Relaxed structures: R-3m PdCoO2(01-12) on Pm-3m ZrRh3(110)

4 cells of PdCoO2(01-12) on 3 of ZrRh3(110), with [2-1-10] along [1-10]; the film is strained by −1.6% and −4.1% in the plane and +2.9% along its normal. The learned potential PET-MAD placed the film on the substrate, for up to three pairs of terminations. DFT then relaxed up to 6 Å on each side of the interface, with the rest of the substrate held and the rest of the film rigid, and the same atoms of each slab alone.

The interface (20 Co, 40 O, 20 Pd, 45 Rh and 15 Zr atoms), relaxed in r2SCAN+rVV10:
140
Lattice="0 5.5464 0 -11.7658 0 0 0 0 38.4" pbc="T T F"
Rh -9.805 1.417 6.726
Rh -5.883 1.417 6.726
Rh -1.961 1.417 6.726
Rh -9.802 4.128 6.725
Rh -5.88 4.128 6.725
Rh -1.959 4.128 6.725
Zr -7.844 0.002 7.946
Zr -3.922 0.002 7.946
Zr 0 0.002 7.946
Rh -7.843 2.775 7.983
Rh -3.921 2.775 7.983
Rh 0.001 2.775 7.983
Rh -9.803 1.377 9.36
Rh -5.882 1.377 9.36
Rh -1.96 1.377 9.36
Rh -9.805 4.171 9.361
Rh -5.883 4.171 9.361
Rh -1.961 4.171 9.361
Rh -7.844 0.001 10.741
Rh -3.922 0.001 10.741
Rh 0 0.001 10.741
Zr -7.845 2.776 10.737
Zr -3.923 2.776 10.737
Zr -0.001 2.776 10.737
Rh -9.805 1.387 12.113
Rh -5.883 1.387 12.113
Rh -1.961 1.387 12.113
Rh -9.805 4.16 12.113
Rh -5.883 4.16 12.113
Rh -1.961 4.16 12.113
Zr -7.844 0 13.5
Zr -3.922 0 13.5
Zr 0 0 13.5
Rh -7.844 2.773 13.5
Rh -3.922 2.773 13.5
Rh 0 2.773 13.5
Rh -9.795 1.385 14.876
Rh -5.869 1.383 14.896
Rh -1.983 1.384 14.887
Rh -9.795 4.156 14.876
Rh -5.869 4.158 14.896
Rh -1.983 4.157 14.886
Zr -7.802 2.769 16.25
Zr -0.012 2.767 16.21
Rh -7.821 5.542 16.231
Rh -0.013 5.54 16.215
Zr -3.941 2.768 16.274
Rh -3.929 5.541 16.322
Rh -9.802 1.399 17.609
Rh -9.805 4.128 17.611
Rh -5.854 1.41 17.742
Rh -1.966 1.402 17.662
Rh -5.851 4.117 17.74
Rh -1.966 4.13 17.661
Zr -7.834 5.525 18.87
Zr -0.021 5.54 18.873
Rh -11.709 2.764 18.987
Zr -3.899 5.537 19.01
Rh -8.032 2.753 19.067
Rh -3.781 2.765 19.122
O -1.07 2.734 20.696
O -1.088 5.507 20.658
O -6.976 2.736 20.782
O -7.006 5.509 20.756
Co -2.195 1.371 21.235
Co -2.195 4.098 21.236
Co -8.059 1.38 21.379
Pd -5.108 2.732 21.401
Co -8.058 4.092 21.381
Pd -5.136 5.505 21.405
Pd -11.011 2.732 21.508
Pd -10.995 5.505 21.477
O -3.235 5.506 21.928
O -9.122 2.735 22.047
O -3.229 2.733 21.966
O -9.124 5.508 22.018
O -7.465 1.338 23.229
O -1.581 1.339 23.158
O -7.465 4.127 23.23
O -1.581 4.125 23.157
Pd -11.517 1.344 23.845
Pd -5.609 1.345 23.84
Co -8.549 2.732 23.828
Co -2.655 2.732 23.775
Pd -11.517 4.119 23.845
Pd -5.609 4.117 23.84
Co -8.556 5.506 23.819
Co -2.661 5.505 23.765
O -9.644 1.347 24.437
O -3.739 1.346 24.413
O -9.644 4.117 24.437
O -3.739 4.117 24.412
O -7.987 2.731 25.629
O -2.104 2.731 25.607
O -7.988 5.505 25.623
O -2.105 5.504 25.601
Co -9.073 1.345 26.228
Co -3.19 1.345 26.228
Pd -6.131 2.729 26.227
Pd -0.248 2.729 26.227
Co -9.073 4.119 26.228
Co -3.19 4.119 26.228
Pd -6.131 5.502 26.227
Pd -0.248 5.502 26.227
O -10.158 2.732 26.835
O -4.275 2.732 26.835
O -10.158 5.505 26.835
O -4.275 5.505 26.835
O -8.517 1.343 28.031
O -2.634 1.343 28.031
O -8.517 4.117 28.031
O -2.634 4.117 28.031
Pd -6.658 1.344 28.627
Pd -0.775 1.344 28.627
Pd -6.658 4.117 28.627
Pd -0.775 4.117 28.627
Co -9.596 2.73 28.653
Co -3.713 2.73 28.653
Co -9.596 5.503 28.653
Co -3.713 5.503 28.653
O -10.679 1.344 29.249
O -4.796 1.344 29.249
O -10.679 4.117 29.249
O -4.796 4.117 29.249
O -9.063 2.729 30.478
O -3.18 2.729 30.478
O -9.063 5.502 30.478
O -3.18 5.502 30.478
Co -10.221 1.342 31.042
Co -4.338 1.342 31.042
Pd -7.155 2.73 31.002
Pd -1.272 2.73 31.002
Co -10.221 4.115 31.042
Co -4.338 4.115 31.042
Pd -7.155 5.503 31.002
Pd -1.272 5.503 31.002
O -11.207 2.728 31.684
O -5.324 2.728 31.684
O -11.207 5.502 31.684
O -5.324 5.502 31.684

The strained slab of R-3m PdCoO2(01-12) alone (20 Co, 40 O and 20 Pd atoms), relaxed in r2SCAN+rVV10:
80
Lattice="0 5.5464 0 -11.7658 0 0 0 0 24" pbc="T T F"
O -6.915 2.714 6.563
O -1.032 2.714 6.563
O -6.915 5.487 6.563
O -1.032 5.487 6.563
Co -7.916 1.327 7.189
Co -2.033 1.327 7.189
Pd -10.959 2.714 7.214
Pd -5.076 2.714 7.214
Co -7.916 4.101 7.189
Co -2.033 4.101 7.189
Pd -10.959 5.487 7.214
Pd -5.076 5.487 7.214
O -9.063 2.714 7.768
O -3.181 2.714 7.768
O -9.063 5.487 7.768
O -3.181 5.487 7.768
O -7.442 1.327 8.985
O -1.559 1.327 8.985
O -7.442 4.1 8.985
O -1.559 4.1 8.985
Pd -11.469 1.327 9.586
Pd -5.586 1.327 9.586
Co -8.528 2.713 9.576
Co -2.646 2.713 9.577
Pd -11.469 4.1 9.586
Pd -5.586 4.1 9.586
Co -8.529 5.487 9.577
Co -2.646 5.487 9.577
O -9.614 1.327 10.192
O -3.731 1.327 10.192
O -9.614 4.1 10.192
O -3.731 4.1 10.192
O -7.971 2.713 11.394
O -2.088 2.713 11.394
O -7.971 5.486 11.394
O -2.088 5.486 11.394
Co -9.054 1.327 12.003
Co -3.171 1.327 12.003
Pd -6.113 2.71 12.001
Pd -0.23 2.71 12.001
Co -9.054 4.1 12.003
Co -3.171 4.1 12.003
Pd -6.113 5.483 12.001
Pd -0.23 5.483 12.001
O -10.139 2.713 12.609
O -4.256 2.713 12.609
O -10.139 5.486 12.609
O -4.256 5.486 12.609
O -8.498 1.325 13.806
O -2.615 1.325 13.806
O -8.498 4.098 13.806
O -2.615 4.098 13.806
Pd -6.639 1.326 14.401
Pd -0.756 1.326 14.401
Co -9.577 2.712 14.427
Co -3.694 2.712 14.427
Pd -6.639 4.099 14.401
Pd -0.756 4.099 14.401
Co -9.577 5.485 14.427
Co -3.694 5.485 14.427
O -10.66 1.325 15.023
O -4.777 1.325 15.023
O -10.66 4.099 15.023
O -4.777 4.099 15.023
O -9.045 2.71 16.252
O -3.162 2.71 16.252
O -9.045 5.483 16.252
O -3.162 5.483 16.252
Co -10.202 1.323 16.816
Co -4.319 1.323 16.816
Pd -7.137 2.712 16.776
Pd -1.254 2.712 16.776
Co -10.202 4.097 16.816
Co -4.319 4.097 16.816
Pd -7.137 5.485 16.776
Pd -1.254 5.485 16.776
O -11.189 2.71 17.458
O -5.306 2.71 17.458
O -11.189 5.483 17.458
O -5.306 5.483 17.458

The interface (20 Co, 40 O, 20 Pd, 45 Rh and 15 Zr atoms), relaxed in r2SCAN+rVV10:
140
Lattice="0 5.5464 0 -11.7658 0 0 0 0 38.4" pbc="T T F"
Zr -11.764 2.772 6.846
Zr -7.842 2.772 6.846
Zr -3.92 2.772 6.846
Rh -7.843 5.54 6.775
Rh -3.921 5.54 6.775
Rh 0.001 5.54 6.775
Rh -9.804 1.383 8.02
Rh -5.882 1.383 8.02
Rh -1.96 1.383 8.02
Rh -9.805 4.156 8.021
Rh -5.883 4.156 8.021
Rh -1.961 4.156 8.021
Rh -7.844 2.772 9.432
Rh -3.922 2.772 9.432
Rh 0 2.772 9.432
Zr -7.845 0.001 9.456
Zr -3.923 0.001 9.456
Zr -0.001 0.001 9.456
Rh -9.805 1.387 10.83
Rh -5.883 1.387 10.83
Rh -1.961 1.387 10.83
Rh -9.805 4.156 10.831
Rh -5.883 4.156 10.831
Rh -1.961 4.156 10.831
Rh -7.844 0 12.209
Rh -3.922 0 12.209
Rh 0 0 12.209
Zr -7.844 2.773 12.209
Zr -3.922 2.773 12.209
Zr 0 2.773 12.209
Rh -9.805 1.387 13.596
Rh -5.883 1.387 13.596
Rh -1.961 1.387 13.596
Rh -9.805 4.16 13.596
Rh -5.883 4.16 13.596
Rh -1.961 4.16 13.596
Zr -7.843 0 14.971
Zr -3.913 0 14.988
Rh -11.762 2.768 14.989
Rh -7.855 2.774 14.985
Rh -3.916 2.775 14.994
Zr -0.009 5.543 15.003
Rh -5.89 1.422 16.321
Rh -5.893 4.141 16.327
Rh -9.801 1.397 16.364
Rh -1.95 1.413 16.354
Rh -9.808 4.148 16.362
Rh -1.962 4.13 16.353
Rh -7.872 0.023 17.713
Rh -3.93 5.526 17.729
Zr -11.711 2.75 17.772
Zr -7.866 2.8 17.776
Zr -3.959 2.751 17.78
Rh -11.736 5.521 17.779
Rh -5.926 1.236 18.944
Rh -1.988 1.238 18.98
Rh -2.011 4.122 19
Rh -5.89 4.197 18.971
Rh -9.738 1.454 19.119
Rh -9.736 4.314 19.097
O -6.987 1.085 20.68
O -6.995 3.843 20.656
O -1.089 1.111 20.772
O -1.091 3.857 20.759
Co -8.099 2.449 21.227
Co -8.082 5.224 21.248
Co -2.158 2.478 21.344
Pd -10.992 1.075 21.398
Pd -10.985 3.837 21.364
Co -2.137 5.254 21.354
Pd -5.143 1.072 21.456
Pd -5.147 3.832 21.451
O -9.123 1.066 21.948
O -9.125 3.841 21.94
O -3.248 1.087 21.97
O -3.251 3.869 21.968
O -7.48 2.462 23.129
O -7.481 5.233 23.12
O -1.606 2.474 23.178
O -1.605 5.245 23.187
Co -8.557 1.075 23.747
Co -8.559 3.846 23.745
Co -2.691 1.085 23.775
Pd -11.511 2.467 23.791
Pd -5.647 2.465 23.805
Co -2.693 3.858 23.774
Pd -11.509 5.236 23.787
Pd -5.644 5.236 23.794
O -9.643 2.461 24.378
O -3.779 2.47 24.394
O -9.643 5.234 24.376
O -3.777 5.243 24.394
O -8.005 1.077 25.573
O -2.125 1.079 25.583
O -8.006 3.851 25.572
O -2.125 3.852 25.583
Pd -6.151 1.075 26.188
Pd -0.268 1.075 26.188
Co -9.092 2.465 26.19
Co -3.209 2.465 26.19
Pd -6.151 3.849 26.188
Pd -0.268 3.849 26.188
Co -9.092 5.239 26.19
Co -3.209 5.239 26.19
O -10.177 1.078 26.796
O -4.294 1.078 26.796
O -10.177 3.852 26.796
O -4.294 3.852 26.796
O -8.536 2.463 27.992
O -2.653 2.463 27.992
O -8.536 5.237 27.992
O -2.653 5.237 27.992
Co -9.615 1.077 28.614
Co -3.732 1.077 28.614
Pd -6.677 2.464 28.588
Pd -0.794 2.464 28.588
Co -9.615 3.85 28.614
Co -3.732 3.85 28.614
Pd -6.677 5.238 28.588
Pd -0.794 5.238 28.588
O -10.698 2.464 29.21
O -4.815 2.464 29.21
O -10.698 5.237 29.21
O -4.815 5.237 29.21
O -9.082 1.075 30.439
O -3.2 1.075 30.439
O -9.082 3.849 30.439
O -3.2 3.849 30.439
Pd -7.175 1.077 30.963
Pd -1.292 1.077 30.963
Co -10.24 2.462 31.003
Co -4.357 2.462 31.003
Pd -7.175 3.85 30.963
Pd -1.292 3.85 30.963
Co -10.24 5.235 31.003
Co -4.357 5.235 31.003
O -11.227 1.075 31.645
O -5.344 1.075 31.645
O -11.227 3.848 31.645
O -5.344 3.848 31.645
